Relaxed structures: P-4m2 InGaSb2(100) [zincblende (110)] on I4/mmm Na2HgO2(001)

3 cells of InGaSb2(100) on 8 of Na2HgO2(001), with [001] along [010]; the film is strained by +4.9% and +0.5% in the plane and −2.0% along its normal. The learned potential PET-MAD placed the film on the substrate, for up to three pairs of terminations. DFT then relaxed up to 6 Å on each side of the interface, with the rest of the substrate held and the rest of the film rigid, and the same atoms of each slab alone.

The interface (15 Ga, 24 Hg, 15 In, 48 Na, 48 O and 30 Sb atoms), relaxed in r2SCAN+rVV10:
180
Lattice="6.698 0 0 0 13.396 0 0 0 56" pbc="T T F"
Na 1.682 1.675 7.6
Na 5.031 1.675 7.6
Na 1.682 5.024 7.6
Na 5.031 5.024 7.6
Na 1.682 8.373 7.6
Na 5.031 8.373 7.6
Na 1.682 11.721 7.6
Na 5.031 11.721 7.6
O 0.01 -0.001 7.92
O 3.359 -0.001 7.92
O 0.01 3.348 7.92
O 3.359 3.348 7.92
O 0.01 6.697 7.92
O 3.359 6.697 7.92
O 0.01 10.046 7.92
O 3.359 10.046 7.92
Hg 0.006 0.003 9.913
Hg 3.355 0.003 9.913
Hg 0.006 3.352 9.913
Hg 3.355 3.352 9.913
Hg 0.006 6.7 9.913
Hg 3.355 6.7 9.913
Hg 0.006 10.05 9.913
Hg 3.355 10.05 9.913
O 3.346 -0.001 11.895
O 6.696 -0.001 11.895
O 3.346 3.348 11.895
O 6.696 3.348 11.895
O 3.346 6.697 11.895
O 6.696 6.697 11.895
O 3.346 10.046 11.895
O 6.696 10.046 11.895
Na 1.675 1.675 12.256
Na 5.024 1.675 12.256
Na 1.675 5.024 12.256
Na 5.024 5.024 12.256
Na 1.675 8.373 12.256
Na 5.024 8.373 12.256
Na 1.675 11.721 12.256
Na 5.024 11.721 12.256
Na 0 0 14.182
Na 3.349 0 14.182
Na 0 3.349 14.182
Na 3.349 3.349 14.182
Na 0 6.698 14.182
Na 3.349 6.698 14.182
Na 0 10.047 14.182
Na 3.349 10.047 14.182
O 1.675 1.675 14.552
O 5.024 1.675 14.552
O 1.675 5.024 14.552
O 5.024 5.024 14.552
O 1.675 8.373 14.552
O 5.024 8.373 14.552
O 1.675 11.721 14.552
O 5.024 11.721 14.552
Hg 1.675 1.675 16.547
Hg 5.024 1.675 16.547
Hg 1.675 5.024 16.547
Hg 5.024 5.024 16.547
Hg 1.675 8.373 16.547
Hg 5.024 8.373 16.547
Hg 1.675 11.721 16.547
Hg 5.024 11.721 16.547
O 1.675 1.675 18.542
O 5.024 1.675 18.542
O 1.675 5.024 18.542
O 5.024 5.024 18.542
O 1.675 8.373 18.542
O 5.024 8.373 18.542
O 1.675 11.721 18.542
O 5.024 11.721 18.542
Na 0 0 18.912
Na 3.349 0 18.912
Na 0 3.349 18.912
Na 3.349 3.349 18.912
Na 0 6.698 18.912
Na 3.349 6.698 18.912
Na 0 10.047 18.912
Na 3.349 10.047 18.912
Na 1.672 5.023 20.845
Na 5.025 5.023 20.847
Na 1.672 8.374 20.845
Na 5.025 8.374 20.847
Na 1.672 1.674 20.853
Na 5.024 1.674 20.855
Na 1.672 11.723 20.853
Na 5.024 11.723 20.855
O 3.346 0 21.216
O 0.002 3.349 21.244
O 3.347 3.349 21.205
O 0.003 6.698 21.232
O 3.347 6.698 21.197
O 0.002 10.048 21.244
O 3.347 10.048 21.205
O 0.001 0 21.258
Hg 0.002 0 23.239
Hg 3.344 0 23.195
Hg 0.005 3.356 23.224
Hg 3.343 3.357 23.182
Hg 0.007 6.698 23.211
Hg 3.343 6.698 23.173
Hg 0.005 10.041 23.225
Hg 3.343 10.039 23.182
O 0 0 25.227
O 3.354 0 25.175
O -0.001 3.357 25.211
O 3.351 3.361 25.162
O 3.346 6.698 25.154
O 6.696 6.698 25.195
O 3.35 10.034 25.162
O 6.697 10.039 25.211
Na 5.026 1.682 25.481
Na 5.016 5.03 25.464
Na 5.016 8.365 25.464
Na 5.025 11.714 25.481
Na 1.682 1.678 25.575
Na 1.678 5.026 25.569
Na 1.678 8.369 25.569
Na 1.682 11.717 25.575
Sb 3.57 6.707 28.32
Sb 3.54 2.258 28.391
Sb 3.54 11.156 28.392
In 5.078 0.009 29.03
In 5.102 4.474 29.062
In 5.101 8.939 29.061
Sb 0.661 0.01 30.663
Ga 2.217 2.232 30.701
Sb 0.688 4.479 30.672
Ga 2.254 6.708 30.657
Sb 0.687 8.936 30.672
Ga 2.216 11.183 30.702
In 5.525 0.011 32.869
Sb 3.751 2.245 32.907
In 5.529 4.481 32.868
Sb 3.747 6.708 32.898
In 5.529 8.936 32.868
Sb 3.751 11.172 32.907
Sb 0.625 0.01 35.068
Ga 2.164 2.243 35.066
Sb 0.625 4.476 35.068
Ga 2.164 6.708 35.066
Sb 0.625 8.941 35.068
Ga 2.164 11.174 35.066
In 5.507 0.009 37.247
Sb 3.743 2.243 37.244
In 5.507 4.474 37.247
Sb 3.743 6.708 37.244
In 5.507 8.94 37.247
Sb 3.743 11.174 37.244
Sb 0.625 0.01 39.424
Ga 2.164 2.243 39.423
Sb 0.625 4.476 39.424
Ga 2.164 6.708 39.423
Sb 0.625 8.941 39.424
Ga 2.164 11.174 39.423
In 5.507 0.009 41.603
Sb 3.743 2.243 41.6
In 5.507 4.474 41.603
Sb 3.743 6.708 41.6
In 5.507 8.94 41.603
Sb 3.743 11.174 41.6
Sb 0.625 0.01 43.78
Ga 2.164 2.243 43.779
Sb 0.625 4.476 43.78
Ga 2.164 6.708 43.779
Sb 0.625 8.941 43.78
Ga 2.164 11.174 43.779
Sb 3.808 2.243 45.909
Sb 3.808 6.709 45.909
Sb 3.808 11.174 45.909
In 5.576 0.011 46.056
In 5.576 4.477 46.056
In 5.576 8.942 46.056
Ga 1.736 2.236 47.545
Ga 1.736 6.702 47.545
Ga 1.736 11.167 47.545
Sb 0.532 0.003 48.388
Sb 0.532 4.468 48.388
Sb 0.532 8.934 48.388

The strained slab of P-4m2 InGaSb2(100) [zincblende (110)] alone (15 Ga, 15 In and 30 Sb atoms), relaxed in r2SCAN+rVV10:
60
Lattice="6.698 0 0 0 13.396 0 0 0 33.6" pbc="T T F"
Sb 3.559 2.238 6.798
Sb 3.56 6.704 6.798
Sb 3.56 11.169 6.798
In 5.06 0.006 7.532
In 5.059 4.47 7.532
In 5.06 8.937 7.531
Sb 0.664 0.008 9.107
Ga 2.204 2.241 9.094
Sb 0.664 4.473 9.107
Ga 2.204 6.706 9.094
Sb 0.665 8.939 9.107
Ga 2.204 11.172 9.094
In 5.514 0.01 11.302
Sb 3.735 2.242 11.315
In 5.514 4.476 11.302
Sb 3.735 6.708 11.314
In 5.514 8.941 11.302
Sb 3.735 11.173 11.315
Sb 0.621 0.009 13.489
Ga 2.16 2.242 13.487
Sb 0.621 4.474 13.489
Ga 2.16 6.707 13.487
Sb 0.621 8.94 13.489
Ga 2.16 11.172 13.487
In 5.503 0.008 15.668
Sb 3.739 2.242 15.665
In 5.503 4.473 15.668
Sb 3.739 6.707 15.665
In 5.503 8.939 15.668
Sb 3.739 11.172 15.665
Sb 0.621 0.009 17.845
Ga 2.16 2.242 17.844
Sb 0.621 4.474 17.845
Ga 2.16 6.707 17.844
Sb 0.621 8.94 17.845
Ga 2.16 11.172 17.844
In 5.503 0.008 20.024
Sb 3.739 2.242 20.021
In 5.503 4.473 20.024
Sb 3.739 6.707 20.021
In 5.503 8.939 20.024
Sb 3.739 11.172 20.021
Sb 0.621 0.009 22.201
Ga 2.16 2.242 22.2
Sb 0.621 4.474 22.201
Ga 2.16 6.707 22.2
Sb 0.621 8.94 22.201
Ga 2.16 11.172 22.2
Sb 3.804 2.242 24.329
Sb 3.804 6.708 24.329
Sb 3.804 11.173 24.329
In 5.573 0.01 24.476
In 5.573 4.476 24.476
In 5.573 8.941 24.476
Ga 1.733 2.235 25.965
Ga 1.733 6.7 25.965
Ga 1.733 11.166 25.965
Sb 0.528 0.002 26.809
Sb 0.528 4.467 26.809
Sb 0.528 8.933 26.809

The interface (15 Ga, 24 Hg, 15 In, 48 Na, 48 O and 30 Sb atoms), relaxed in r2SCAN+rVV10:
180
Lattice="6.698 0 0 0 13.396 0 0 0 56" pbc="T T F"
Na 1.682 1.675 7.566
Na 5.031 1.675 7.566
Na 1.682 5.024 7.566
Na 5.031 5.024 7.566
Na 1.682 8.373 7.566
Na 5.031 8.373 7.566
Na 1.682 11.721 7.566
Na 5.031 11.721 7.566
O 0.01 -0.001 7.886
O 3.359 -0.001 7.886
O 0.01 3.348 7.886
O 3.359 3.348 7.886
O 0.01 6.697 7.886
O 3.359 6.697 7.886
O 0.01 10.046 7.886
O 3.359 10.046 7.886
Hg 0.006 0.003 9.879
Hg 3.355 0.003 9.879
Hg 0.006 3.352 9.879
Hg 3.355 3.352 9.879
Hg 0.006 6.7 9.879
Hg 3.355 6.7 9.879
Hg 0.006 10.05 9.879
Hg 3.355 10.05 9.879
O 3.346 -0.001 11.861
O 6.696 -0.001 11.861
O 3.346 3.348 11.861
O 6.696 3.348 11.861
O 3.346 6.697 11.861
O 6.696 6.697 11.861
O 3.346 10.046 11.861
O 6.696 10.046 11.861
Na 1.675 1.675 12.222
Na 5.024 1.675 12.222
Na 1.675 5.024 12.222
Na 5.024 5.024 12.222
Na 1.675 8.373 12.222
Na 5.024 8.373 12.222
Na 1.675 11.721 12.222
Na 5.024 11.721 12.222
Na 0 0 14.148
Na 3.349 0 14.148
Na 0 3.349 14.148
Na 3.349 3.349 14.148
Na 0 6.698 14.148
Na 3.349 6.698 14.148
Na 0 10.047 14.148
Na 3.349 10.047 14.148
O 1.675 1.675 14.518
O 5.024 1.675 14.518
O 1.675 5.024 14.518
O 5.024 5.024 14.518
O 1.675 8.373 14.518
O 5.024 8.373 14.518
O 1.675 11.721 14.518
O 5.024 11.721 14.518
Hg 1.675 1.675 16.513
Hg 5.024 1.675 16.513
Hg 1.675 5.024 16.513
Hg 5.024 5.024 16.513
Hg 1.675 8.373 16.513
Hg 5.024 8.373 16.513
Hg 1.675 11.721 16.513
Hg 5.024 11.721 16.513
O 1.675 1.675 18.508
O 5.024 1.675 18.508
O 1.675 5.024 18.508
O 5.024 5.024 18.508
O 1.675 8.373 18.508
O 5.024 8.373 18.508
O 1.675 11.721 18.508
O 5.024 11.721 18.508
Na 0 0 18.878
Na 3.349 0 18.878
Na 0 3.349 18.878
Na 3.349 3.349 18.878
Na 0 6.698 18.878
Na 3.349 6.698 18.878
Na 0 10.047 18.878
Na 3.349 10.047 18.878
Na 1.678 1.674 20.817
Na 5.025 1.674 20.815
Na 1.679 5.024 20.814
Na 5.025 5.024 20.812
Na 1.679 8.374 20.817
Na 5.026 8.374 20.815
Na 1.678 11.722 20.82
Na 5.026 11.722 20.818
O 0.001 0.001 21.189
O 3.353 0 21.2
O 0.002 3.35 21.179
O 3.353 3.349 21.198
O 0.002 6.698 21.179
O 3.353 6.698 21.198
O 0.001 10.047 21.189
O 3.353 10.047 21.2
Hg 0.005 0.005 23.167
Hg 3.36 0.001 23.179
Hg 0.006 3.354 23.157
Hg 3.36 3.35 23.177
Hg 0.006 6.69 23.156
Hg 3.361 6.694 23.177
Hg 0.005 10.039 23.167
Hg 3.36 10.043 23.179
O 0.016 0.004 25.149
O 0.015 3.353 25.14
O 0.015 6.687 25.14
O 0.016 10.035 25.149
O 3.363 -0.001 25.163
O 3.361 3.348 25.16
O 3.361 6.691 25.16
O 3.363 10.04 25.163
Na 1.693 1.671 25.46
Na 5.034 1.673 25.521
Na 1.689 5.02 25.462
Na 5.032 5.02 25.519
Na 1.694 8.369 25.46
Na 5.034 8.367 25.521
Na 1.695 11.718 25.46
Na 5.036 11.718 25.518
Sb 0.121 2.797 28.348
Sb 0.122 7.248 28.348
Sb 0.108 11.72 28.399
Ga 1.324 0.561 29.215
Ga 1.337 5.022 29.21
Ga 1.324 9.484 29.216
In 5.188 2.788 30.709
In 5.188 7.26 30.709
In 5.164 11.722 30.737
Sb 3.409 0.565 30.86
Sb 3.417 5.024 30.859
Sb 3.409 9.483 30.861
Ga 1.788 0.562 33.026
Sb 0.235 2.793 32.978
Ga 1.79 5.024 33.025
Sb 0.235 7.254 32.978
Ga 1.788 9.486 33.026
Sb 0.238 11.722 32.981
Sb 3.378 0.558 35.186
In 5.142 2.79 35.189
Sb 3.378 5.024 35.186
In 5.142 7.255 35.189
Sb 3.378 9.489 35.186
In 5.142 11.721 35.189
Ga 1.799 0.558 37.365
Sb 0.26 2.791 37.366
Ga 1.799 5.024 37.365
Sb 0.26 7.256 37.366
Ga 1.799 9.489 37.365
Sb 0.26 11.722 37.366
Sb 3.378 0.558 39.542
In 5.142 2.79 39.545
Sb 3.378 5.024 39.542
In 5.142 7.255 39.545
Sb 3.378 9.489 39.542
In 5.142 11.721 39.545
Ga 1.799 0.558 41.721
Sb 0.26 2.791 41.722
Ga 1.799 5.024 41.721
Sb 0.26 7.256 41.722
Ga 1.799 9.489 41.721
Sb 0.26 11.722 41.722
Sb 3.378 0.558 43.899
In 5.142 2.79 43.901
Sb 3.378 5.024 43.899
In 5.142 7.255 43.901
Sb 3.378 9.489 43.899
In 5.142 11.721 43.901
Ga 1.828 0.555 46.121
Sb 0.298 2.787 46.09
Ga 1.828 5.02 46.121
Sb 0.298 7.253 46.09
Ga 1.828 9.485 46.121
Sb 0.298 11.718 46.09
In 4.685 2.782 47.664
In 4.685 7.247 47.664
In 4.685 11.712 47.664
Sb 3.198 0.548 48.421
Sb 3.198 5.013 48.421
Sb 3.198 9.479 48.421

The strained slab of P-4m2 InGaSb2(100) [zincblende (110)] alone (15 Ga, 15 In and 30 Sb atoms), relaxed in r2SCAN+rVV10:
60
Lattice="6.698 0 0 0 13.396 0 0 0 33.6" pbc="T T F"
Sb 0.153 2.789 6.775
Sb 0.151 7.254 6.774
Sb 0.153 11.719 6.776
Ga 1.353 0.556 7.624
Ga 1.353 5.022 7.624
Ga 1.353 9.486 7.624
In 5.189 2.792 9.103
In 5.189 7.257 9.104
In 5.189 11.723 9.104
Sb 3.428 0.56 9.273
Sb 3.429 5.025 9.273
Sb 3.429 9.49 9.273
Ga 1.793 0.56 11.427
Sb 0.241 2.793 11.37
Ga 1.794 5.025 11.427
Sb 0.242 7.257 11.37
Ga 1.794 9.49 11.427
Sb 0.242 11.723 11.371
Sb 3.387 0.559 13.581
In 5.151 2.79 13.584
Sb 3.387 5.024 13.581
In 5.151 7.256 13.584
Sb 3.387 9.49 13.581
In 5.151 11.721 13.584
Ga 1.809 0.559 15.76
Sb 0.269 2.792 15.761
Ga 1.809 5.024 15.76
Sb 0.269 7.257 15.761
Ga 1.809 9.489 15.76
Sb 0.269 11.722 15.761
Sb 3.387 0.559 17.937
In 5.151 2.79 17.94
Sb 3.387 5.024 17.937
In 5.151 7.256 17.94
Sb 3.387 9.49 17.937
In 5.151 11.721 17.94
Ga 1.809 0.559 20.116
Sb 0.269 2.792 20.117
Ga 1.809 5.024 20.116
Sb 0.269 7.257 20.117
Ga 1.809 9.489 20.116
Sb 0.269 11.722 20.117
Sb 3.387 0.559 22.294
In 5.151 2.79 22.297
Sb 3.387 5.024 22.294
In 5.151 7.256 22.297
Sb 3.387 9.49 22.294
In 5.151 11.721 22.297
Ga 1.838 0.555 24.516
Sb 0.307 2.788 24.485
Ga 1.838 5.02 24.516
Sb 0.307 7.253 24.485
Ga 1.838 9.486 24.516
Sb 0.307 11.718 24.485
In 4.694 2.782 26.059
In 4.694 7.248 26.059
In 4.694 11.713 26.059
Sb 3.207 0.548 26.816
Sb 3.207 5.014 26.816
Sb 3.207 9.479 26.816
